Relaxed point defects in CaTa4O11 (P6322)

Each is one defect in a periodic cell, named by the atoms that it adds and removes. Nearby atoms may have rearranged, and its site needn't be the most stable one. Unless it was free, the lattice is the bulk crystal's, which may come from another functional.

N in place of one O atom (Ca14NO153Ta56, charge -1), relaxed in r2SCAN:
224
Lattice="-6.2216 0 12.2868 -9.3324 -5.388 -12.2868 -3.1108 -16.1641 0" pbc="T T T"
O -10.915 -19.489 -10.366
O -11.859 -15.859 -10.368
O -11.442 -13.098 -10.367
O -10.946 -8.744 -10.364
Ca -12.442 -17.96 -9.232
Ta -12.449 -14.362 -9.22
Ca -9.336 -12.565 -9.22
Ta -9.338 -8.972 -9.225
O -13.964 -19.512 -8.059
O -10.346 -18.489 -8.052
O -13.032 -15.867 -8.061
O -10.855 -14.119 -8.061
O -9.919 -10.486 -8.059
O -7.742 -8.741 -8.058
O -10.352 -7.721 -8.06
O -6.814 -5.088 -8.058
O -12.45 -17.958 -6.564
O -9.337 -12.573 -6.565
O -12.45 -7.185 -6.567
O -6.228 -7.184 -6.565
Ta -10.216 -10.774 -6.15
O -11.685 -9.454 -6.152
Ta -13.566 -19.616 -6.142
Ta -10.454 -18.093 -6.144
O -8.571 -17.49 -6.139
Ta -13.327 -16.162 -6.147
O -10.873 -16.161 -6.145
O -8.573 -14.837 -6.145
Ta -10.455 -14.227 -6.146
Ta -13.566 -12.706 -6.146
Ta -7.343 -12.707 -6.143
O -11.682 -12.105 -6.145
O -7.76 -10.778 -6.14
Ta -7.344 -8.842 -6.147
Ta -10.454 -7.32 -6.145
O -8.571 -6.717 -6.148
O -10.873 -5.387 -6.142
Ta -7.106 -5.386 -6.15
O -8.575 -4.061 -6.142
O -12.45 -14.366 -5.727
O -9.337 -8.981 -5.729
O -6.229 -3.591 -5.723
O -13.458 -19.211 -4.228
O -10.855 -18.207 -4.228
O -6.813 -16.453 -4.227
O -13.031 -16.448 -4.232
O -10.35 -13.829 -4.229
O -13.968 -12.821 -4.231
O -7.745 -12.824 -4.229
O -9.921 -11.071 -4.231
O -13.46 -8.448 -4.239
O -7.243 -8.441 -4.228
O -10.853 -7.445 -4.238
O -4.64 -7.433 -4.229
O -13.038 -5.686 -4.229
O -6.814 -5.681 -4.23
O -4.133 -3.052 -4.228
Ca -15.561 -19.756 -3.05
Ta -12.449 -17.951 -3.071
Ca -12.447 -14.365 -3.072
Ca -6.227 -14.368 -3.065
Ta -9.337 -12.573 -3.071
Ca -9.339 -8.984 -3.074
Ta -12.446 -7.194 -3.066
Ta -6.236 -7.184 -3.071
Ca -6.236 -3.593 -3.07
Ta -3.123 -1.798 -3.069
O -11.449 -19.218 -1.917
O -14.039 -18.165 -1.926
O -5.65 -16.459 -1.918
O -11.849 -16.447 -1.923
O -14.55 -13.835 -1.923
O -8.333 -13.836 -1.919
O -10.931 -12.813 -1.919
O -4.722 -12.809 -1.922
O -14.968 -11.077 -1.921
O -8.744 -11.074 -1.92
O -11.436 -8.461 -1.924
O -5.224 -8.443 -1.92
O -14.026 -7.451 -1.924
O -7.832 -7.425 -1.917
O -11.829 -5.697 -1.94
O -5.651 -5.679 -1.919
O -2.121 -3.059 -1.922
O -4.723 -2.041 -1.92
O -15.545 -19.713 -0.48
O -12.444 -14.361 -0.426
O -6.23 -14.368 -0.422
O -15.568 -8.987 -0.432
O -9.332 -8.992 -0.428
O -3.118 -8.981 -0.418
O -6.246 -3.597 -0.415
Ta -17.534 -19.682 -0.007
Ta -14.438 -18.086 0.002
O -10.108 -17.485 -0.003
O -16.298 -17.441 0.006
Ta -11.57 -16.159 -0.003
O -7.812 -16.168 0.001
Ta -5.349 -16.17 0.002
O -14.005 -16.146 -0.002
O -16.327 -14.813 0.002
O -10.105 -14.831 0.001
O -3.902 -14.834 -0.002
Ta -14.443 -14.221 -0.002
Ta -8.217 -14.235 0.001
Ta -11.33 -12.709 0.001
Ta -5.094 -12.716 0.002
O -13.213 -12.108 -0.002
O -6.988 -12.107 0.002
Ta -14.678 -10.761 -0.002
O -10.895 -10.785 0.005
Ta -8.451 -10.785 0.002
O -4.702 -10.771 -0.001
Ta -2.233 -10.785 0
O -13.195 -9.476 -0.009
O -6.996 -9.449 0.002
Ta -11.322 -8.848 -0.003
Ta -5.117 -8.842 -0.001
Ta -14.419 -7.277 0.006
Ta -8.256 -7.315 -0.001
Ta -2.001 -7.322 -0.001
O -10.14 -6.735 -0.004
O -3.891 -6.72 -0.003
N -13.965 -5.393 -0.001
Ta -11.664 -5.388 -0.001
O -7.832 -5.388 0
Ta -5.355 -5.388 -0.002
O -1.598 -5.389 0.001
O -3.892 -4.058 -0.005
O -10.142 -4.04 0
Ta -8.259 -3.465 -0.001
Ta -1.993 -3.45 0
Ta -5.121 -1.942 -0.002
O -0.793 -1.339 0.005
O -12.447 -17.949 0.425
O -15.559 -12.56 0.418
O -9.332 -12.579 0.423
O -3.117 -12.565 0.427
O -6.243 -7.18 0.413
O -3.13 -1.803 0.423
O -12.431 -7.224 0.486
O -14.546 -18.476 1.923
O -11.858 -15.865 1.918
O -5.648 -15.877 1.921
O -14.041 -14.116 1.918
O -7.825 -14.127 1.921
O -11.436 -13.104 1.921
O -5.223 -13.113 1.922
O -14.972 -10.484 1.917
O -8.736 -10.492 1.922
O -10.925 -8.773 1.926
O -4.714 -8.727 1.917
O -14.564 -7.72 1.931
O -8.335 -7.725 1.917
O -11.827 -5.077 1.937
O -5.652 -5.096 1.916
O -7.834 -3.348 1.915
O -5.23 -2.333 1.918
Ca -12.449 -7.184 3.048
Ta -15.556 -19.745 3.063
Ca -12.451 -17.955 3.072
Ta -12.446 -14.364 3.07
Ta -6.228 -14.371 3.072
Ca -9.332 -12.574 3.074
Ta -9.337 -8.99 3.071
Ca -6.234 -7.183 3.066
Ta -6.238 -3.591 3.068
Ca -3.122 -1.8 3.069
O -13.032 -15.867 4.229
O -6.811 -15.873 4.231
O -10.854 -14.122 4.23
O -13.457 -13.106 4.228
O -7.237 -13.111 4.23
O -9.916 -10.489 4.234
O -7.739 -8.735 4.228
O -10.343 -7.725 4.229
O -4.13 -7.717 4.226
O -6.818 -5.095 4.228
O -10.849 -3.336 4.234
O -4.642 -3.348 4.223
O -7.243 -2.333 4.228
O -12.449 -17.958 5.727
O -9.337 -12.573 5.726
O -6.23 -7.183 5.723
Ta -13.327 -16.162 6.146
O -10.873 -16.164 6.147
Ta -7.106 -16.165 6.148
O -8.573 -14.839 6.147
Ta -10.453 -14.229 6.147
Ta -7.343 -12.708 6.146
O -11.682 -12.105 6.144
O -5.46 -12.103 6.143
O -7.761 -10.775 6.145
O -11.684 -9.45 6.144
O -5.462 -9.449 6.142
Ta -7.345 -8.842 6.143
Ta -10.456 -7.32 6.143
O -8.573 -6.716 6.145
O -10.874 -5.388 6.143
Ta -7.108 -5.386 6.145
O -4.654 -5.389 6.141
O -8.574 -4.062 6.146
Ta -10.457 -3.453 6.143
Ta -4.234 -3.454 6.14
Ta -7.344 -1.933 6.146
O -5.463 -1.33 6.141
Ta -10.216 -10.776 6.151
O -12.449 -14.368 6.564
O -6.228 -14.368 6.563
O -9.339 -8.978 6.564
O -6.23 -3.592 6.562
O -10.352 -13.829 8.059
O -7.745 -12.816 8.057
O -9.922 -11.067 8.06
O -7.24 -8.443 8.059
O -6.812 -5.68 8.06
O -7.747 -2.043 8.061
Ta -9.335 -12.579 9.227
Ca -9.342 -8.982 9.22
Ta -6.228 -7.185 9.217
Ca -6.222 -3.591 9.231
O -8.343 -13.837 10.356
O -8.749 -11.064 10.368
O -7.825 -7.425 10.366

Ti in place of one Ta atom (Ca6O66Ta23Ti, charge +1), loosely relaxed in r2SCAN:
96
Lattice="9.3324 5.388 0 0 10.7761 0 0 0 12.2868" pbc="T T T"
O 2.345 4.082 0.045
Ta 0.887 5.417 0.046
O 4.64 5.405 0.001
O 2.341 6.735 0.04
Ta 1.1 8.873 0.032
Ta 7.322 12.683 0.019
O 8.576 14.896 0.022
O 3.101 8.999 0.425
O 9.326 9.001 0.448
O 6.221 14.365 0.396
O 1.54 2.042 1.914
O 4.161 3.038 1.911
O 0.58 5.7 1.943
O 6.773 5.681 1.908
O 4.589 7.425 1.935
O 1.004 8.47 1.945
O 7.176 8.452 1.893
O 3.735 11.054 1.908
O 7.721 12.814 1.932
Ta 6.166 7.175 3.042
Ca 9.321 9.019 3.019
Ta 3.149 12.533 3.01
Ca 6.222 3.596 3.091
Ca 3.104 8.971 3.094
Ta 9.311 12.587 3.103
O 7.859 7.397 4.142
O 2.143 3.14 4.155
O 1.606 7.405 4.249
O 2.582 11.063 4.217
O 8.318 13.861 4.238
O 5.666 5.704 4.271
O 5.246 8.42 4.274
O 8.741 11.11 4.253
O 4.684 12.823 4.257
O 0.005 3.62 5.601
O 3.113 8.963 5.734
O 6.226 14.356 5.753
O 0.774 1.316 5.879
Ta 1.994 3.418 5.988
Ta 8.229 7.33 5.979
O 7.804 5.398 6.142
Ta 2.225 10.769 6.119
O 3.881 4.055 6.179
O 1.626 5.347 6.227
Ta 5.373 5.377 6.191
O 3.953 6.75 6.188
Ta 2.014 7.292 6.15
Ta 5.114 8.824 6.193
O 7.021 9.395 6.156
O 0.77 9.453 6.152
O 4.678 10.759 6.178
Ta 8.459 10.761 6.193
O 6.98 12.076 6.166
Ta 5.108 12.692 6.161
Ta 8.229 14.231 6.157
O 3.071 1.816 6.601
O 0.015 7.178 6.555
O 6.337 7.193 6.723
O 1.067 2.949 7.89
O 9.022 7.767 7.925
O 5.614 5.078 8.096
O 2.088 7.714 8.061
O 4.683 8.739 8.094
O 2.477 10.487 8.056
O 8.751 10.478 8.081
O 5.198 13.085 8.081
O 7.811 14.122 8.065
Ta 3.052 8.99 9.209
Ca 9.322 12.587 9.216
Ta 6.218 14.332 9.231
Ca 6.062 7.134 9.306
Ca 3.084 12.515 9.264
Ti 9.261 9.163 9.428
O 7.692 8.724 10.285
O 1.04 2.488 10.399
O 4.606 3.35 10.371
O 6.796 5.078 10.374
O 0.61 5.193 10.398
O 4.053 7.701 10.372
O 1.492 8.745 10.387
O 3.688 10.49 10.354
O 7.233 13.098 10.386
O 6.204 7.183 11.825
O 3.119 1.807 11.862
O 9.321 12.597 11.928
Ta 1.117 1.965 12.259
Ta 4.223 3.477 12.282
Ta 7.096 5.39 12.279
O 8.536 6.779 12.259
Ta 4.21 7.34 12.28
Ta 7.342 8.816 12.275
O 5.44 9.416 12.253
O 1.531 10.805 12.268
Ta 3.993 10.77 12.26
O 7.747 10.754 12.269
O 5.457 12.076 12.284

Ti in place of one Ta atom (Ca6O66Ta23Ti, charge +3, atomic moments summing to 1.7 μB), loosely relaxed in r2SCAN:
96
Lattice="9.3324 5.388 0 0 10.7761 0 0 0 12.2868" pbc="T T T"
O 4.53 5.389 0.009
Ta 4.192 7.312 0.004
Ta 7.266 8.813 0.04
O 5.425 9.427 0.024
O 2.269 6.744 0.072
O 7.808 10.748 0.073
Ta 0.797 5.405 0.267
O 9.29 8.958 0.335
O 6.192 3.579 0.397
O 3.094 8.976 0.426
O 1.499 2.016 1.821
O 4.088 3.024 1.871
O 6.807 5.666 1.891
O 4.586 7.411 1.934
O 0.961 8.357 1.907
O 7.209 8.404 1.913
O 3.7 11.024 1.906
O 7.75 12.757 1.903
O 0.667 5.581 2.071
Ca 6.174 3.569 3.044
Ta 3.123 12.479 2.975
Ta 6.147 7.133 3.066
Ca 3.068 8.942 3.095
Ca 9.218 8.914 3.078
Ta 9.255 12.627 3.164
O 2.066 3.171 4.074
O 5.604 5.645 4.201
O 7.771 7.414 4.221
O 5.196 8.437 4.245
O 2.473 11.117 4.243
O 4.615 12.804 4.231
O 8.296 13.861 4.24
O 1.555 7.407 4.272
O 8.712 11.072 4.315
O 3.069 8.954 5.746
O 6.222 14.339 5.714
O 9.288 8.966 5.757
Ta 1.969 3.363 5.877
O 0.778 1.426 6.099
O 3.874 3.966 6.071
Ta 5.338 5.346 6.134
O 7.741 5.394 6.118
O 3.829 6.6 6.119
Ta 8.14 7.317 6.101
Ta 5.087 8.888 6.138
O 1.548 5.275 6.234
Ta 2.023 7.22 6.153
O 6.98 9.446 6.245
O 0.702 9.537 6.164
Ta 2.206 10.769 6.171
O 4.586 10.81 6.155
Ta 8.464 10.777 6.234
O 6.958 12.078 6.224
Ta 5.067 12.734 6.162
Ta 8.212 14.253 6.193
O 6.162 7.177 6.521
O 9.329 12.559 6.621
O 3.006 1.858 6.717
O 5.584 5.067 8.047
O 2.089 7.708 8.035
O 4.668 8.694 8.039
O 8.264 7.539 8.086
O 2.488 10.47 8.082
O 5.194 13.102 8.072
O 7.804 14.173 8.074
O 8.943 10.351 8.212
O 2.669 4.661 8.903
Ta 6.189 3.587 9.231
Ca 6.093 7.108 9.214
Ti 8.932 8.749 9.217
Ta 3.092 8.947 9.191
Ca 9.291 12.689 9.15
Ca 3.198 12.474 9.271
O 2.128 5.457 9.651
O 1.005 2.575 10.203
O 7.549 8.783 10.347
O 3.739 10.438 10.346
O 7.203 13.08 10.349
O 4.61 3.346 10.379
O 6.761 5.08 10.387
O 4.075 7.685 10.382
O 1.505 8.705 10.354
O 0.002 7.041 11.713
O 3.094 1.802 11.787
O 6.199 7.14 11.908
Ta 1.122 1.947 12.192
O 2.245 4.079 12.214
O 8.6 6.666 12.172
O 1.56 10.752 12.206
Ta 3.958 10.76 12.232
Ta 4.17 3.506 12.271
Ta 7.149 5.351 12.283
Ta 1.124 8.78 12.263
O 5.46 12.042 12.266
Ta 7.303 12.685 12.26
O 8.563 14.728 12.267

Ti in place of one Ta atom (Ca6O66Ta23Ti, charge +2, atomic moments summing to 0.9 μB), loosely relaxed in r2SCAN:
96
Lattice="9.3324 5.388 0 0 10.7761 0 0 0 12.2868" pbc="T T T"
O 8.671 6.569 0.01
O 2.364 6.777 -0.001
O 9.27 9.006 0.339
O 6.176 14.221 0.338
O 3.094 8.999 0.544
O 5.084 11.534 1.108
O 1.56 2.05 1.888
O 4.105 3.131 1.9
O 6.79 5.617 1.882
O 0.517 5.679 1.858
O 4.639 7.39 1.908
O 0.968 8.42 1.904
O 7.201 8.441 1.861
O 4.088 11.161 1.942
O 7.712 12.826 1.931
Ca 9.263 9 3.04
Ta 6.232 7.152 3.062
Ca 3.102 8.861 3.102
Ta 9.29 12.567 3.08
Ca 6.239 14.367 3.094
Ta 3.065 2.025 3.176
O 2.59 11.135 4.086
O 2.089 3.222 4.209
O 5.652 5.67 4.23
O 1.585 7.381 4.194
O 7.833 7.416 4.198
O 5.243 8.423 4.19
O 8.731 11.056 4.221
O 4.711 12.918 4.24
O 8.322 13.828 4.248
O 3.121 8.989 5.617
O 0.008 3.598 5.728
O 6.235 3.611 5.769
O 0.818 1.359 6.079
Ta 5.304 5.398 6.144
O 3.874 6.764 6.124
Ta 8.233 7.329 6.126
Ta 1.971 7.356 6.105
Ta 5.12 8.832 6.103
O 0.827 9.424 6.091
O 6.999 9.426 6.125
Ta 2.294 10.796 6.079
O 4.651 10.774 6.087
Ta 8.461 10.78 6.144
Ta 5.139 12.704 6.144
Ta 1.976 3.488 6.225
O 3.84 4.115 6.162
O 1.541 5.415 6.172
O 7.887 5.403 6.162
O 6.968 12.057 6.152
Ta 8.244 14.278 6.155
O 3.129 1.822 6.525
O 6.236 7.168 6.546
O 9.317 12.587 6.575
O 2.096 7.717 8.036
O 4.712 8.733 8.019
O 2.536 10.47 7.985
O 1.615 3.374 8.1
O 5.627 5.1 8.064
O 8.358 7.71 8.058
O 8.744 10.462 8.067
O 5.199 13.112 8.054
O 7.822 14.132 8.085
Ta 3.114 8.945 9.143
Ta 6.207 3.592 9.192
Ca 6.231 7.173 9.19
Ta 9.304 8.979 9.233
Ca 3.126 12.567 9.192
Ca 9.329 12.554 9.168
O 4.106 7.707 10.333
O 3.73 10.493 10.288
O 1.054 2.343 10.387
O 4.601 3.355 10.377
O 0.554 5.106 10.393
O 6.817 5.059 10.389
O 1.547 8.732 10.367
O 7.723 8.742 10.379
O 7.127 13.028 10.38
O 0.045 7.158 11.818
O 6.289 7.185 11.881
O 3.252 12.536 11.946
Ti 3.753 10.648 12.08
O 5.307 9.352 12.169
O 1.626 10.748 12.223
Ta 1.141 1.908 12.269
Ta 4.197 3.59 12.264
O 2.327 4.054 12.266
Ta 0.952 5.379 12.282
O 4.659 5.444 12.254
Ta 7.156 5.378 12.282
Ta 4.29 7.416 12.267
Ta 1.183 8.795 12.283
Ta 7.237 8.949 12.268
O 7.409 10.902 12.267
Ta 7.521 12.817 12.266
O 8.568 14.734 12.28

Ti in place of one Ta atom (Ca6O66Ta23Ti, charge -2, atomic moments summing to 0.9 μB), loosely relaxed in r2SCAN:
96
Lattice="9.3324 5.388 0 0 10.7761 0 0 0 12.2868" pbc="T T T"
Ta 1.104 1.902 0.014
Ta 4.215 3.407 0.007
Ta 0.868 5.385 0.002
O 4.691 5.388 0.001
Ta 7.037 5.391 0.002
O 2.351 6.707 0.007
O 8.487 6.766 0.002
O 1.333 10.771 0.002
Ti 4.083 10.779 -0.001
O 7.804 10.777 0.006
O 5.484 12.183 0.006
Ta 7.33 12.738 0.009
O 0.018 3.588 0.439
O 3.085 9.007 0.39
O 6.197 3.608 0.473
O 1.504 2.007 1.929
O 4.091 3.103 1.946
O 0.618 5.682 1.933
O 6.819 5.694 1.934
O 4.624 7.426 1.919
O 0.995 8.453 1.914
O 7.23 8.451 1.935
O 7.742 12.801 1.941
O 3.798 11.078 1.981
Ca 3.121 9.013 3.011
Ta 3.151 12.508 3.02
Ca 0.026 3.576 3.064
Ca 6.213 3.592 3.059
Ta 0.013 7.187 3.068
Ta 6.219 7.201 3.067
O 2.096 3.044 4.244
O 5.635 5.683 4.229
O 1.591 7.449 4.236
O 7.819 7.427 4.233
O 5.21 8.45 4.228
O 2.505 11.054 4.235
O 8.75 11.063 4.231
O 4.724 12.806 4.23
O 8.322 13.839 4.227
O -0.001 3.591 5.733
O 3.111 8.983 5.746
O 6.222 14.364 5.724
O 0.745 1.31 6.147
Ta 2.009 3.46 6.116
O 3.891 4.056 6.142
O 1.58 5.389 6.147
Ta 5.359 5.391 6.144
O 7.775 5.389 6.142
O 3.885 6.711 6.141
Ta 8.215 7.331 6.146
O 0.757 9.446 6.14
O 6.997 9.44 6.143
Ta 2.223 10.778 6.143
O 4.692 10.778 6.144
Ta 8.459 10.777 6.144
O 6.99 12.101 6.146
Ta 5.099 12.714 6.133
Ta 8.218 14.23 6.139
Ta 2.003 7.329 6.17
Ta 5.1 8.847 6.156
O 3.109 12.568 6.54
O 6.222 7.187 6.563
O 9.33 12.568 6.558
O 2.1 7.734 8.043
O 1.594 3.326 8.051
O 5.634 5.094 8.056
O 8.319 7.713 8.061
O 4.727 8.749 8.057
O 2.504 10.499 8.052
O 8.754 10.481 8.06
O 5.208 13.106 8.059
O 7.822 14.131 8.053
Ta 0.015 3.584 9.218
Ca 0.025 7.194 9.224
Ca 6.212 7.183 9.23
Ta 6.225 14.351 9.222
Ta 3.149 9.046 9.266
Ca 3.123 12.54 9.268
O 4.096 7.675 10.342
O 3.781 10.478 10.311
O 7.229 13.096 10.344
O 0.995 2.313 10.371
O 4.623 3.354 10.367
O 0.612 5.085 10.359
O 6.813 5.083 10.354
O 1.497 8.759 10.351
O 7.74 8.753 10.352
O 0.018 7.183 11.849
O 6.198 7.176 11.818
O 3.086 12.542 11.893
O 2.36 4.076 12.278
Ta 4.211 7.36 12.278
Ta 7.329 8.827 12.28
Ta 1.111 8.858 12.271
O 5.484 9.391 12.283
O 8.484 14.777 12.278

Ti in place of one Ta atom (Ca6O66Ta23Ti, atomic moments summing to 0.9 μB), loosely relaxed in r2SCAN:
96
Lattice="9.3324 5.388 0 0 10.7761 0 0 0 12.2868" pbc="T T T"
Ta 1.121 1.891 0.001
Ta 0.796 5.383 0
O 4.627 5.382 -0.001
Ta 7.063 5.389 -0.001
O 2.293 6.708 0.005
O 1.375 10.77 0.002
O 7.911 10.774 0
O 5.571 11.933 0.016
Ta 7.385 12.741 0.001
O 8.498 14.804 0.016
O 0.017 3.557 0.446
O 3.149 9.017 0.351
O 6.158 14.307 0.384
O 1.504 2.019 1.92
O 4.114 3.053 1.906
O 0.609 5.683 1.932
O 6.751 5.666 1.902
O 4.605 7.457 1.896
O 1.034 8.446 1.902
O 7.226 8.44 1.921
O 3.691 11.061 1.884
O 7.763 12.825 1.916
Ta 3.124 12.522 3.036
Ca 0.012 3.581 3.088
Ta 0.026 7.188 3.085
Ta 6.201 7.195 3.069
Ca 3.124 9.005 3.052
Ca 6.215 14.354 3.08
O 2.111 3.037 4.219
O 5.626 5.686 4.223
O 1.602 7.445 4.239
O 7.802 7.417 4.22
O 5.205 8.443 4.229
O 2.529 11.052 4.226
O 8.753 11.077 4.23
O 4.711 12.793 4.212
O 8.331 13.834 4.228
O 0.001 3.588 5.707
O 3.112 8.982 5.745
O 6.219 14.363 5.707
O 0.753 1.315 6.131
Ta 2.005 3.456 6.115
O 3.888 4.051 6.13
O 1.575 5.387 6.143
Ta 5.351 5.389 6.142
O 7.775 5.387 6.141
Ta 8.212 7.324 6.138
O 6.996 9.441 6.138
Ta 2.222 10.775 6.145
O 4.704 10.778 6.143
Ta 8.457 10.777 6.145
O 6.994 12.111 6.145
Ta 5.1 12.712 6.128
Ta 8.213 14.229 6.145
O 3.879 6.709 6.152
Ta 2.003 7.325 6.169
Ta 5.105 8.852 6.156
O 0.76 9.447 6.154
O 3.11 12.566 6.542
O 0.002 7.183 6.581
O 6.219 7.188 6.574
O 1.603 3.33 8.047
O 5.628 5.091 8.06
O 2.113 7.737 8.066
O 8.329 7.717 8.055
O 4.715 8.758 8.073
O 2.53 10.496 8.062
O 8.751 10.473 8.057
O 5.206 13.113 8.056
O 7.805 14.137 8.063
Ta 0.027 3.583 9.199
Ta 6.203 3.583 9.214
Ca 0.011 7.192 9.2
Ca 6.213 7.197 9.199
Ta 3.127 9.024 9.25
Ca 3.123 12.544 9.235
O 1.022 2.32 10.382
O 4.612 3.314 10.388
O 0.605 5.085 10.356
O 6.747 5.117 10.385
O 4.113 7.711 10.379
O 7.759 8.724 10.369
O 1.506 8.751 10.365
O 3.694 10.488 10.401
O 7.229 13.115 10.362
O 0.012 7.212 11.842
O 6.149 7.262 11.917
O 3.131 12.535 11.922
Ta 4.143 3.476 12.285
O 2.31 4.078 12.276
O 8.495 6.746 12.269
Ta 4.133 7.273 12.285
Ta 7.4 8.813 12.283
Ta 1.126 8.867 12.283
O 5.595 9.67 12.271
Ti 4.012 10.781 12.285
